Relaxed structures from a DFT study of these cases:
- bulk polar (Pca21) HfO2; stress-free
- bulk NiAs-type MoN; stress-free
- a shorted capacitor of polar (Pca21) HfO2 (111) between N-ended MoN(0001) electrodes; 6 cation planes thick, NiAs-type MoN strained to fit the film, abrupt single-domain model

They can include metastable forms, forms that only their symmetry keeps from distorting, and reference structures, such as a clean host or a free molecule. Many lattices were held, and may come from another functional. Learned potentials proposed many of the starting structures, and made any amorphous part.

A periodic stack of film and electrode (24 Hf, 21 Mo, 28 N and 48 O atoms), relaxed in r2SCAN+rVV10 with its third lattice vector free:
121
Lattice="-3.4706 6.1986 0 -7.2375 0 0 0.6511 -3.1884 27.7683" pbc="T T T"
Hf -8.949 3.262 0.203
O -3.308 1.973 0.499
O -8.817 5.273 0.846
O -7.02 3.002 0.938
O -0.546 0.404 1.655
O -4.653 3.607 1.988
O -3.341 0.046 2.142
O -9.123 3.229 2.295
O -5.472 1.137 2.824
Hf -3.531 2.015 2.779
Hf -7.234 2.106 2.835
Hf -8.612 5.262 2.955
Hf -5.125 5.33 2.995
O -6.916 4.094 3.476
O -1.679 1.215 3.777
O -3.203 5.044 3.845
O -4.046 2.489 4.668
O -4.589 -0.405 4.939
O -6.794 2.116 5.049
O -5.317 5.31 5.15
O -8.929 3.267 5.696
Hf -6.979 4.129 5.689
Hf -3.487 4.209 5.781
Hf -1.386 1.164 5.861
Hf -5.131 1.236 5.993
O -6.927 -0.004 6.415
O -5.185 3.339 6.737
O -3.178 0.959 6.811
O -7.535 4.619 7.591
O -8.042 1.715 7.853
O -3.027 4.22 7.979
O -5.315 1.217 8.122
O -1.688 -0.82 8.636
Hf -6.993 0.041 8.637
Hf -3.48 0.114 8.73
Hf -4.854 3.276 8.814
Hf -8.594 3.339 8.913
O -3.159 2.105 9.357
O -5.187 -0.759 9.692
O -6.649 3.073 9.752
O -7.553 0.551 10.533
O -4.291 3.818 10.782
O -3.017 0.143 10.924
O -8.767 3.296 11.047
Hf -3.221 2.167 11.575
Hf -4.826 -0.837 11.737
O -5.17 1.269 11.65
Hf -6.961 2.231 11.675
Hf -1.348 -0.749 11.891
O -6.599 4.223 12.307
O -6.628 -1.088 12.588
O -1.392 1.345 12.706
O -3.842 2.73 13.421
O -4.12 -0.194 13.702
O -6.497 2.357 13.883
O -1.535 -0.781 14.027
O -8.568 3.516 14.37
Hf -3.133 4.343 14.581
Hf -6.729 4.353 14.567
Hf -4.915 1.333 14.667
O -6.531 0.125 14.759
Hf -8.16 1.308 14.757
O -2.92 1.629 15.52
O -4.907 3.418 15.551
N -3.461 -0.974 16.721
N -7.51 2.537 16.738
N -6.155 -1.86 16.768
N -0.904 -0.04 16.786
N -5.433 0.875 16.817
N -2.902 1.682 16.878
N -4.918 3.467 16.904
Mo -8.021 4.057 18.028
Mo -1.941 -1.224 18.112
Mo -6.565 -0.349 18.065
Mo -3.96 0.496 18.124
Mo -8.572 1.407 18.122
Mo -5.996 2.286 18.139
Mo -3.368 3.19 18.159
N -6.057 -1.823 19.494
N -3.493 -0.993 19.499
N -0.861 -0.072 19.527
N -5.519 0.805 19.536
N -7.545 2.61 19.513
N -4.924 3.478 19.54
N -2.895 1.68 19.551
Mo -4.533 -2.115 21.043
Mo -1.964 -1.258 21.042
Mo -6.567 -0.39 21.037
Mo -3.973 0.476 21.03
Mo -8.579 1.428 21.036
Mo -6.01 2.328 21.043
Mo -3.338 3.217 21.045
N -3.021 -2.409 22.547
N -0.403 -1.53 22.529
N -5.02 -0.657 22.548
N -2.418 0.234 22.493
N -7.04 1.122 22.523
N -4.426 2.012 22.478
N -9.057 2.922 22.534
Mo -3.95 0.536 23.944
Mo -8.615 1.417 23.928
Mo -5.971 2.309 23.946
Mo -4.545 -2.117 24.03
Mo -1.949 -1.26 23.959
Mo -6.55 -0.354 23.968
Mo -3.375 3.179 23.952
N -2.396 0.227 25.147
N -7.06 1.14 25.226
N -4.425 2.015 25.182
N -2.992 -2.458 25.326
N -0.401 -1.531 25.271
N -5.021 -0.587 25.289
N -9.106 2.874 25.275
O -7.116 1.22 26.548
O -0.432 -1.56 26.629
O -2.738 1.025 27.308
O -4.942 -1.954 27.483
Hf -2.803 2.977 27.521
Hf -3.163 -3.085 27.661
Hf -4.525 0.031 27.746
O -4.893 2.128 27.717
